Relaxed crystal structures

CaCoCrVSe6 (P312), relaxed in r2SCAN:
{"group": "P312", "cell": {"a": 6.549, "c": 5.958}, "sites": [["Ca", "1a", 0, 0, 0], ["Co", "1c", "1/3", "2/3", 0], ["Cr", "1d", "1/3", "2/3", 0.5], ["V", "1e", "2/3", "1/3", 0], ["Se", "6l", 0.0143, 0.3845, 0.7633]]}

CaCoCrVSe6 (C2), relaxed in r2SCAN:
{"group": "C2", "cell": {"a": 6.238, "b": 10.633, "c": 7.088, "beta": 103.17}, "sites": [["Ca", "2b", 0, 0, 0.5], ["Co", "2a", 0, 0.5176, 0], ["Cr", "2a", 0, 0.1784, 0], ["V", "2a", 0, 0.8229, 0], ["Se", "4c", 0.2288, 0.0093, 0.1895], ["Se", "4c", 0.2114, 0.3542, 0.1973], ["Se", "4c", 0.2227, 0.672, 0.2168]]}

CaCoCrVSe6 (Cm), relaxed in r2SCAN:
{"group": "Cm", "cell": {"a": 6.107, "b": 17.746, "c": 24.419, "beta": 105.3}, "sites": [["Ca", "2a", 0.227, 0, 0.431], ["Ca", "4b", 0.23, 0.3273, 0.436], ["Ca", "2a", 0.8947, 0, 0.5864], ["Ca", "4b", 0.864, 0.334, 0.5625], ["Se", "2a", 0.6989, 0, 0.4035], ["Se", "4b", 0.7332, 0.3345, 0.4392], ["Se", "2a", 0.3581, 0, 0.5543], ["Se", "4b", 0.3597, 0.3375, 0.5582], ["Cr", "2a", -0.0324, 0, 0.0135], ["Cr", "4b", -0.0775, 0.2001, 0.0029], ["Cr", "4b", -0.0487, 0.4008, 0.0083], ["Co", "2a", 0.1805, 0, 0.2498], ["Co", "4b", 0.2028, 0.1997, 0.2532], ["Co", "4b", 0.198, 0.3994, 0.2515], ["Co", "2a", 0.7018, 0, 0.7541], ["V", "4b", 0.7175, 0.2091, 0.7549], ["V", "4b", 0.6554, 0.3952, 0.7555], ["V", "4b", 0.0785, 0.1975, 0.1369], ["Cr", "2a", 0.8043, 0, 0.879], ["Se", "2a", 0.3594, 0, 0.0714], ["Se", "4b", 0.3404, 0.1997, 0.0701], ["Se", "4b", 0.3473, 0.3996, 0.0712], ["Se", "2a", 0.5548, 0, 0.9478], ["Se", "4b", 0.5344, 0.1993, 0.9453], ["Se", "4b", 0.5459, 0.4012, 0.947], ["Se", "2a", 0.8029, 0, 0.1987], ["Se", "4b", 0.8072, 0.1986, 0.1991], ["Se", "4b", 0.8062, 0.4003, 0.1988], ["Se", "2a", 0.5803, 0, 0.2982], ["Se", "4b", 0.5898, 0.1992, 0.3061], ["Se", "4b", 0.5836, 0.4023, 0.303], ["Se", "2a", 0.0835, 0, 0.8189], ["Se", "4b", 0.1008, 0.2023, 0.8216], ["Se", "4b", 0.0885, 0.4028, 0.8102], ["Se", "2a", 0.3018, 0, 0.7028], ["Se", "4b", 0.3038, 0.1959, 0.6924], ["Se", "4b", 0.2818, 0.4019, 0.6922]]}

CaCoCrVSe6 (P1), relaxed in r2SCAN:
{"group": "P1", "cell": {"a": 6.037, "b": 5.902, "c": 46.83, "alpha": 89.23, "beta": 89.15, "gamma": 90.03}, "sites": [["Co", "1a", 0, 0, 0], ["Co", "1a", 0.4962, 0.5034, 0.0008], ["Co", "1a", 0.5093, 0.0108, 0.9385], ["Co", "1a", 0.0108, 0.5116, 0.9388], ["Co", "1a", 0.0156, 0.0206, 0.8753], ["Co", "1a", 0.5174, 0.5204, 0.8754], ["Co", "1a", 0.5147, 0.0268, 0.8138], ["Co", "1a", 0.0321, 0.5269, 0.8137], ["Se", "1a", 0.6233, 0.8847, 0.0155], ["Se", "1a", 0.8669, 0.3677, 0.0137], ["Se", "1a", 0.1273, 0.6299, 0.9873], ["Se", "1a", 0.3796, 0.1232, 0.987], ["Se", "1a", 0.6239, 0.6291, 0.953], ["Se", "1a", 0.8917, 0.1265, 0.9528], ["Se", "1a", 0.3951, 0.3941, 0.9236], ["Se", "1a", 0.128, 0.8932, 0.9232], ["Se", "1a", 0.6326, 0.8991, 0.8903], ["Se", "1a", 0.8973, 0.3987, 0.8903], ["Se", "1a", 0.1367, 0.6407, 0.8614], ["Se", "1a", 0.3989, 0.1405, 0.8614], ["Se", "1a", 0.6434, 0.6436, 0.8247], ["Se", "1a", 0.9009, 0.1436, 0.8247], ["Se", "1a", 0.4006, 0.3955, 0.7979], ["Se", "1a", 0.1498, 0.8956, 0.7979], ["Se", "1a", 0.4016, 0.409, 0.0541], ["Se", "1a", 0.0729, 0.903, 0.0541], ["Cr", "1a", 0.7307, 0.1412, 0.0582], ["Se", "1a", 0.8953, 0.3885, 0.0946], ["Se", "1a", 0.5758, 0.8948, 0.096], ["V", "1a", 0.2465, 0.1514, 0.0911], ["V", "1a", 0.2315, 0.6471, 0.0943], ["Se", "1a", 0.3936, 0.3869, 0.133], ["Se", "1a", 0.0721, 0.908, 0.1326], ["Cr", "1a", 0.7328, 0.1458, 0.1342], ["Se", "1a", 0.8913, 0.3927, 0.1727], ["Se", "1a", 0.5637, 0.8965, 0.173], ["Cr", "1a", 0.2264, 0.1432, 0.1729], ["Se", "1a", 0.3852, 0.3858, 0.212], ["Se", "1a", 0.0689, 0.8953, 0.2128], ["V", "1a", 0.7281, 0.1415, 0.2122], ["V", "1a", 0.7263, 0.6421, 0.2127], ["Se", "1a", 0.8893, 0.3836, 0.252], ["Se", "1a", 0.5631, 0.8924, 0.2521], ["Cr", "1a", 0.227, 0.1392, 0.2518], ["Se", "1a", 0.3849, 0.3795, 0.2912], ["Se", "1a", 0.0592, 0.89, 0.2913], ["Cr", "1a", 0.7223, 0.1352, 0.2913], ["Se", "1a", 0.8736, 0.3722, 0.331], ["Se", "1a", 0.5568, 0.8816, 0.3304], ["V", "1a", 0.2187, 0.1296, 0.3314], ["V", "1a", 0.2125, 0.63, 0.3305], ["Se", "1a", 0.3699, 0.3733, 0.3707], ["Se", "1a", 0.0427, 0.8764, 0.3703], ["Cr", "1a", 0.7048, 0.1224, 0.3701], ["Se", "1a", 0.8636, 0.3584, 0.4095], ["Se", "1a", 0.5416, 0.8813, 0.4102], ["Cr", "1a", 0.2023, 0.1179, 0.4095], ["Se", "1a", 0.3571, 0.3434, 0.45], ["Se", "1a", 0.0378, 0.8561, 0.4477], ["V", "1a", 0.714, 0.1152, 0.4519], ["V", "1a", 0.6885, 0.6101, 0.4478], ["Se", "1a", 0.8663, 0.3684, 0.4873], ["Se", "1a", 0.5255, 0.8539, 0.4872], ["Cr", "1a", 0.1789, 0.082, 0.4874], ["Se", "1a", 0.5415, 0.4509, 0.5489], ["Se", "1a", 0.0643, 0.961, 0.5411], ["Ca", "1a", 1.0455, 0.4609, 0.5471], ["Ca", "1a", 0.5617, 0.9537, 0.5479], ["Ca", "1a", 0.5452, 0.449, 0.6105], ["Ca", "1a", 0.0519, 0.9525, 0.6099], ["Se", "1a", 0.0446, 0.4524, 0.6096], ["Se", "1a", 0.5515, 0.9487, 0.6103], ["Se", "1a", 0.5387, 0.4432, 0.6732], ["Se", "1a", 0.0428, 0.9444, 0.6724], ["Ca", "1a", 0.0391, 0.4442, 0.6741], ["Ca", "1a", 0.5422, 0.9432, 0.6743], ["Ca", "1a", 0.5343, 0.4377, 0.7357], ["Ca", "1a", 0.0332, 0.9381, 0.7354], ["Se", "1a", 0.5385, 0.9361, 0.7375], ["Se", "1a", 1.0284, 0.4365, 0.7373]]}

CaCoCrVSe6 (P1), relaxed in r2SCAN:
{"group": "P1", "cell": {"a": 7.179, "b": 7.23, "c": 33.494, "alpha": 89.03, "beta": 92.19, "gamma": 120.13}, "sites": [["Se", "1a", 0, 0, 0], ["Se", "1a", 0.4943, -0.0077, -0.0006], ["Se", "1a", 0.0065, 0.5015, -0.0006], ["Se", "1a", 0.4986, 0.5055, -0.0007], ["Co", "1a", 0.3415, 0.6675, 0.0403], ["Cr", "1a", 0.8389, 0.6609, 0.0413], ["Cr", "1a", 0.3494, 0.1725, 0.0412], ["Cr", "1a", 0.8371, 0.1704, 0.0413], ["Se", "1a", 0.684, 0.3357, 0.0848], ["Se", "1a", 0.1887, 0.3473, 0.0811], ["Se", "1a", 0.6715, 0.8295, 0.081], ["Se", "1a", 0.1909, 0.8304, 0.0808], ["V", "1a", 0.358, 0.6711, 0.1258], ["Se", "1a", 0.0201, -0.0161, 0.1661], ["Se", "1a", 0.5238, -0.0186, 0.1736], ["Se", "1a", 0.0287, 0.5036, 0.1689], ["Se", "1a", 0.5263, 0.5016, 0.1707], ["Co", "1a", 0.3549, 0.6417, 0.2113], ["Co", "1a", 0.8679, 0.667, 0.2065], ["Cr", "1a", 0.3478, 0.1599, 0.2096], ["V", "1a", 0.917, 0.1807, 0.2102], ["Se", "1a", 0.713, 0.3361, 0.2472], ["Se", "1a", 0.2176, 0.3347, 0.2555], ["Se", "1a", 0.7058, 0.8162, 0.2466], ["Se", "1a", 0.1942, 0.8128, 0.2471], ["V", "1a", 0.8792, 0.6571, 0.2931], ["Se", "1a", 0.0449, -0.0211, 0.3383], ["Se", "1a", 0.5408, -0.0195, 0.3293], ["Se", "1a", 0.0536, 0.4988, 0.3387], ["Se", "1a", 0.5638, 0.5023, 0.3381], ["Co", "1a", 0.8913, 0.6481, 0.3786], ["Co", "1a", 0.4043, 0.6742, 0.3735], ["Cr", "1a", 0.4086, 0.1525, 0.3754], ["V", "1a", 0.838, 0.1303, 0.3752], ["Se", "1a", 0.7373, 0.3305, 0.4184], ["Se", "1a", 0.2365, 0.3386, 0.4114], ["Se", "1a", 0.7258, 0.8089, 0.4169], ["Se", "1a", 0.2346, 0.8123, 0.415], ["V", "1a", 0.406, 0.6277, 0.4668], ["Se", "1a", 0.0528, -0.0425, 0.5044], ["Se", "1a", 0.5496, -0.0383, 0.5035], ["Se", "1a", 0.0758, 0.4904, 0.5026], ["Se", "1a", 0.5724, 0.4714, 0.5032], ["Cr", "1a", 0.2313, 0.3026, 0.5423], ["Co", "1a", 0.7178, 0.8046, 0.5399], ["Co", "1a", 0.2417, 0.8089, 0.543], ["Se", "1a", 0.4096, 0.6451, 0.5828], ["Se", "1a", 0.9039, 0.6401, 0.5824], ["Se", "1a", 0.3961, 0.1252, 0.583], ["Se", "1a", 0.8959, 0.1159, 0.5813], ["Cr", "1a", 0.7415, 0.291, 0.6239], ["V", "1a", 0.7922, 0.8247, 0.634], ["V", "1a", 0.239, 0.8068, 0.629], ["Se", "1a", 0.1156, -0.0027, 0.6716], ["Se", "1a", 0.5935, -0.0302, 0.6687], ["Se", "1a", 0.0824, 0.4744, 0.6659], ["Se", "1a", 0.6046, 0.479, 0.6656], ["Ca", "1a", 0.2876, 0.3383, 0.7346], ["Ca", "1a", 0.9482, 0.6589, 0.7342], ["Se", "1a", 0.9635, -0.0011, 0.7802], ["Se", "1a", 0.6248, 0.3366, 0.7812], ["Se", "1a", 0.2895, 0.6626, 0.7809], ["Ca", "1a", 0.3009, -0.0014, 0.8322], ["Ca", "1a", 0.6399, 0.6739, 0.8323], ["Ca", "1a", 0.9657, 0.3254, 0.8321], ["Se", "1a", 0.6409, 0.0003, 0.8839], ["Se", "1a", 0.9777, 0.6597, 0.8836], ["Se", "1a", 0.3169, 0.3378, 0.8835], ["Ca", "1a", 0.3199, 0.665, 0.9298], ["Ca", "1a", 0.6528, 0.3329, 0.9297]]}

CaCoCrVSe6 (Cm), relaxed in r2SCAN:
{"group": "Cm", "cell": {"a": 6.205, "b": 10.656, "c": 20.695, "beta": 88.92}, "sites": [["Co", "2a", 0.5, 0, 0], ["Co", "4b", 0, 0.1652, 0], ["Se", "2a", 0.1657, 0, 0.0596], ["Se", "4b", 0.1633, 0.3327, 0.0608], ["Se", "2a", 0.8334, 0, 0.9404], ["Se", "4b", 0.8372, 0.332, 0.9392], ["Ca", "2a", 0.8263, 0, 0.1616], ["Cr", "2a", 0.1507, 0, 0.33], ["Cr", "4b", 0.6508, 0.1653, 0.3299], ["Se", "2a", 0.8172, 0, 0.4], ["Se", "4b", 0.8122, 0.3315, 0.4], ["Se", "2a", 0.4847, 0, 0.2601], ["Se", "4b", 0.4891, 0.3319, 0.2601], ["Ca", "2a", 0.4724, 0, 0.4971], ["V", "2a", 0.8245, 0, 0.6692], ["V", "4b", 0.324, 0.1862, 0.6692], ["Se", "2a", 0.4808, 0, 0.7346], ["Se", "4b", 0.4864, 0.3338, 0.7436], ["Se", "2a", 0.1678, 0, 0.6038], ["Se", "4b", 0.1619, 0.3339, 0.5949], ["Ca", "2a", 0.1767, 0, 0.8408]]}

CaCoCrVSe6 (P-1), relaxed in r2SCAN:
{"group": "P-1", "cell": {"a": 6.126, "b": 5.733, "c": 49.105, "alpha": 89.95, "beta": 89.68, "gamma": 90.53}, "sites": [["Cr", "2i", 0.2491, 0.0002, 0.019], ["Se", "2i", 0.9102, 0.236, 0.0196], ["Se", "2i", 0.587, 0.7624, 0.0197], ["Co", "2i", 0.7487, -0.0005, 0.0562], ["V", "2i", 0.7473, 0.5008, 0.0557], ["Se", "2i", 0.4195, 0.2305, 0.0568], ["Se", "2i", 0.0766, 0.7637, 0.0561], ["Cr", "2i", 0.247, -0.0067, 0.0949], ["Se", "2i", 0.9124, 0.24, 0.0919], ["Se", "2i", 0.5925, 0.7621, 0.0925], ["V", "2i", 0.7888, -0.008, 0.1309], ["Se", "2i", 0.4298, 0.2239, 0.1306], ["Se", "2i", 0.0884, 0.7249, 0.1307], ["Cr", "2i", 0.2439, -0.0073, 0.1664], ["Se", "2i", 0.9102, 0.2422, 0.1694], ["Se", "2i", 0.5884, 0.7606, 0.1688], ["Co", "2i", 0.7423, -0.0007, 0.205], ["V", "2i", 0.7407, 0.5002, 0.2064], ["Se", "2i", 0.4133, 0.2318, 0.2043], ["Se", "2i", 1.0701, 0.7611, 0.2051], ["Cr", "2i", 0.2391, -0.0005, 0.2417], ["Se", "2i", 0.8961, 0.228, 0.2422], ["Se", "2i", 0.5819, 0.77, 0.242], ["Co", "2i", 0.7375, -0.0016, 0.2789], ["Se", "2i", 0.4103, 0.2232, 0.2796], ["Se", "2i", 1.0655, 0.7755, 0.2796], ["Co", "2i", 0.2362, -0.0015, 0.3153], ["V", "2i", 0.2348, 0.4981, 0.3165], ["Se", "2i", 0.9095, 0.2199, 0.3143], ["Se", "2i", 0.5619, 0.7766, 0.3143], ["Se", "2i", 0.3895, 0.2488, 0.3485], ["Se", "2i", 1.0775, 0.7476, 0.3483], ["Se", "2i", 0.0035, 0.2523, 0.4086], ["Ca", "2i", 0.0025, 0.7526, 0.4105], ["Ca", "2i", 0.5045, 0.2489, 0.4102], ["Se", "2i", 0.5031, 0.7491, 0.4087], ["Ca", "2i", 0.0022, 0.2505, 0.4693], ["Se", "2i", 0.0006, 0.7505, 0.4702], ["Se", "2i", 0.502, 0.2499, 0.47], ["Ca", "2i", 0.5006, 0.7499, 0.4693]]}

CaCoCrVSe6 (P-1), relaxed in r2SCAN:
{"group": "P-1", "cell": {"a": 6.115, "b": 5.836, "c": 48.058, "alpha": 88.08, "beta": 87.34, "gamma": 89.82}, "sites": [["Co", "2i", 0.237, 0.9833, 0.0167], ["Se", "2i", 0.9345, 0.2493, 0.017], ["Se", "2i", 0.5687, 0.7672, 0.0158], ["V", "2i", 0.788, 0.9736, 0.0474], ["Se", "2i", 0.4168, 0.1887, 0.0517], ["Se", "2i", 0.0822, 0.7118, 0.0513], ["Cr", "2i", 0.2246, 0.9553, 0.0887], ["Se", "2i", 0.8796, 0.1895, 0.0903], ["Se", "2i", 0.5723, 0.7264, 0.0898], ["Co", "2i", 0.7084, 0.9476, 0.127], ["V", "2i", 0.703, 0.4558, 0.1271], ["Se", "2i", 0.3789, 0.1785, 0.127], ["Se", "2i", 0.0362, 0.7104, 0.1271], ["Cr", "2i", 0.1942, 0.9358, 0.1657], ["Se", "2i", 0.8533, 0.1707, 0.1637], ["Se", "2i", 0.5424, 0.7069, 0.1643], ["V", "2i", 0.7171, 0.929, 0.2065], ["Se", "2i", 0.3629, 0.1592, 0.2018], ["Se", "2i", 0.0222, 0.6661, 0.2022], ["Cr", "2i", 0.1716, 0.912, 0.2379], ["Se", "2i", 0.8462, 0.1775, 0.2402], ["Se", "2i", 0.5089, 0.671, 0.2394], ["Cr", "2i", 0.6638, 0.906, 0.276], ["Se", "2i", 0.3213, 0.1389, 0.2771], ["Se", "2i", 0.0027, 0.672, 0.2785], ["Co", "2i", 0.1513, 0.9009, 0.3143], ["V", "2i", 0.1577, 0.3877, 0.3147], ["Se", "2i", 0.8209, 0.1274, 0.3157], ["Se", "2i", 0.4732, 0.6651, 0.3144], ["Co", "2i", 0.6499, 0.863, 0.3508], ["Se", "2i", 0.3136, 0.1218, 0.3495], ["Se", "2i", -0.015, 0.6489, 0.3506], ["Se", "2i", 0.0178, 0.2741, 0.4102], ["Se", "2i", 0.5428, 0.7745, 0.4034], ["Ca", "2i", 0.523, 0.2726, 0.4069], ["Ca", "2i", 0.042, 0.7782, 0.4078], ["Ca", "2i", 0.0078, 0.2584, 0.4696], ["Ca", "2i", 0.5161, 0.759, 0.4689], ["Se", "2i", 0.5071, 0.2589, 0.469], ["Se", "2i", 0.0156, 0.7582, 0.4691]]}

CaCoCrVSe6 (C2/m), relaxed in r2SCAN:
{"group": "C2/m", "cell": {"a": 6.153, "b": 10.745, "c": 14.05, "beta": 91.14}, "sites": [["Ca", "4i", 0.0134, 0, 0.2477], ["Co", "2a", 0, 0, 0], ["Co", "2c", 0, 0, 0.5], ["Cr", "4g", 0, 0.3336, 0], ["V", "4h", 0, 0.3197, 0.5], ["Se", "4i", 0.3212, 0, 0.9013], ["Se", "4i", 0.3238, 0, 0.4057], ["Se", "8j", 0.1654, 0.1623, 0.0985], ["Se", "8j", 0.169, 0.1588, 0.6029]]}

CaCoCrVSe6 (P1), relaxed in r2SCAN:
{"group": "P1", "cell": {"a": 6.054, "b": 5.818, "c": 48.07, "alpha": 89.43, "beta": 89.28, "gamma": 90.13}, "sites": [["Co", "1a", 0, 0, 0], ["Co", "1a", 0.4977, 0.501, 0.0008], ["Co", "1a", 0.4998, 0.0119, 0.9407], ["Co", "1a", 0.0192, 0.5125, 0.9411], ["Se", "1a", 0.6263, 0.8789, 0.0153], ["Se", "1a", 0.8656, 0.3665, 0.0135], ["Se", "1a", 0.1286, 0.6266, 0.9888], ["Se", "1a", 0.3797, 0.1218, 0.988], ["Se", "1a", 0.6293, 0.6307, 0.951], ["Se", "1a", 0.8858, 0.1277, 0.9505], ["Se", "1a", 0.3855, 0.3803, 0.9252], ["Se", "1a", 0.1365, 0.8788, 0.9248], ["Se", "1a", 0.4061, 0.3873, 0.0543], ["Se", "1a", 0.0845, 0.9036, 0.0544], ["Cr", "1a", 0.7413, 0.1371, 0.0573], ["Se", "1a", 0.9086, 0.3704, 0.0936], ["Se", "1a", 0.5659, 0.9029, 0.0933], ["Co", "1a", 0.2382, 0.14, 0.0915], ["V", "1a", 0.239, 0.6388, 0.0909], ["Se", "1a", 0.3982, 0.3768, 0.1284], ["Se", "1a", 0.0815, 0.9034, 0.129], ["Cr", "1a", 0.7339, 0.1304, 0.1325], ["Se", "1a", 0.9119, 0.3592, 0.1687], ["Se", "1a", 0.5761, 0.8628, 0.1686], ["V", "1a", 0.2734, 0.1298, 0.1681], ["Se", "1a", 0.3902, 0.3727, 0.2079], ["Se", "1a", 0.073, 0.8957, 0.2073], ["Cr", "1a", 0.7254, 0.1257, 0.2052], ["Se", "1a", 0.8927, 0.3579, 0.244], ["Se", "1a", 0.553, 0.8916, 0.2445], ["Co", "1a", 0.224, 0.129, 0.2444], ["V", "1a", 0.2201, 0.6326, 0.245], ["Se", "1a", 0.3774, 0.3583, 0.2813], ["Se", "1a", 0.0671, 0.8945, 0.2817], ["Cr", "1a", 0.72, 0.1247, 0.2829], ["Se", "1a", 0.8957, 0.3563, 0.3194], ["Se", "1a", 0.5557, 0.8625, 0.3195], ["V", "1a", 0.2476, 0.1226, 0.3246], ["Se", "1a", 0.3893, 0.3801, 0.3577], ["Se", "1a", 0.0506, 0.8687, 0.3568], ["Cr", "1a", 0.7145, 0.1143, 0.3556], ["Se", "1a", 0.8731, 0.3468, 0.3954], ["Se", "1a", 0.5552, 0.8782, 0.3961], ["Cr", "1a", 0.2152, 0.1131, 0.3937], ["Se", "1a", 0.3826, 0.3393, 0.433], ["Se", "1a", 0.0423, 0.8754, 0.4321], ["Co", "1a", 0.7137, 0.11, 0.4327], ["V", "1a", 0.7117, 0.6109, 0.4319], ["Se", "1a", 0.8745, 0.3481, 0.4689], ["Se", "1a", 0.5565, 0.8699, 0.4696], ["Cr", "1a", 0.2097, 0.1003, 0.4718], ["Se", "1a", 0.3879, 0.3257, 0.5086], ["Se", "1a", 0.0535, 0.8302, 0.5083], ["V", "1a", 0.7511, 0.0959, 0.5083], ["Se", "1a", 0.8669, 0.3374, 0.5482], ["Se", "1a", 0.5512, 0.8678, 0.5478], ["Cr", "1a", 0.202, 0.0914, 0.5449], ["Se", "1a", 0.3674, 0.3124, 0.5851], ["Se", "1a", 0.0252, 0.8488, 0.5836], ["Co", "1a", 0.706, 0.097, 0.585], ["V", "1a", 0.6887, 0.5909, 0.5849], ["Se", "1a", 0.8687, 0.3512, 0.6212], ["Se", "1a", 0.5303, 0.8577, 0.621], ["V", "1a", 0.1654, 0.0673, 0.6222], ["Se", "1a", 0.5195, 0.4262, 0.6813], ["Se", "1a", 0.0524, 0.9328, 0.6743], ["Ca", "1a", 0.0227, 0.4342, 0.6804], ["Ca", "1a", 0.547, 0.928, 0.6807], ["Ca", "1a", 0.5266, 0.4244, 0.7417], ["Ca", "1a", 0.0361, 0.9272, 0.7414], ["Se", "1a", 0.026, 0.4271, 0.7411], ["Se", "1a", 0.5357, 0.9242, 0.7417], ["Se", "1a", 0.5223, 0.4203, 0.803], ["Se", "1a", 0.0272, 0.921, 0.8023], ["Ca", "1a", 0.0227, 0.4209, 0.804], ["Ca", "1a", 0.5266, 0.9202, 0.8041], ["Ca", "1a", 0.519, 0.416, 0.8641], ["Ca", "1a", 0.0187, 0.9161, 0.8638], ["Se", "1a", 0.5238, 0.915, 0.8659], ["Se", "1a", 0.0137, 0.415, 0.8656]]}

CaCoCrVSe6 (P2/c), relaxed in r2SCAN:
{"group": "P2/c", "cell": {"a": 6.226, "b": 21.102, "c": 15.052, "beta": 114.58}, "sites": [["Ca", "2e", 0, 0.0326, 0.25], ["Ca", "2e", 0, 0.3584, 0.25], ["Ca", "2e", 0, 0.7164, 0.25], ["Ca", "2f", 0.5, 0.4674, 0.25], ["Co", "4g", 0.2449, 0.1246, 0.0053], ["Co", "4g", 0.2484, 0.0437, 0.5006], ["Cr", "4g", 0.2458, 0.4558, 0.9991], ["Cr", "4g", 0.2537, 0.3667, 0.5002], ["V", "4g", 0.195, 0.188, 0.4976], ["V", "4g", 0.2466, 0.2701, 0.0064], ["Se", "4g", 0.1663, 0.1148, 0.609], ["Se", "4g", 0.1747, 0.0393, 0.0923], ["Se", "4g", 0.1864, 0.4536, 0.6002], ["Se", "4g", 0.1885, 0.2809, 0.6022], ["Se", "4g", 0.1972, 0.3681, 0.1068], ["Se", "4g", 0.2092, 0.1954, 0.1239], ["Se", "4g", 0.3056, 0.4562, 0.3947], ["Se", "4g", 0.3075, 0.2771, 0.4002], ["Se", "4g", 0.3114, 0.3658, 0.9035], ["Se", "4g", 0.3283, 0.0427, 0.9137], ["Se", "4g", 0.3304, 0.1183, 0.399], ["Se", "4g", 0.3369, 0.1958, 0.9004]]}
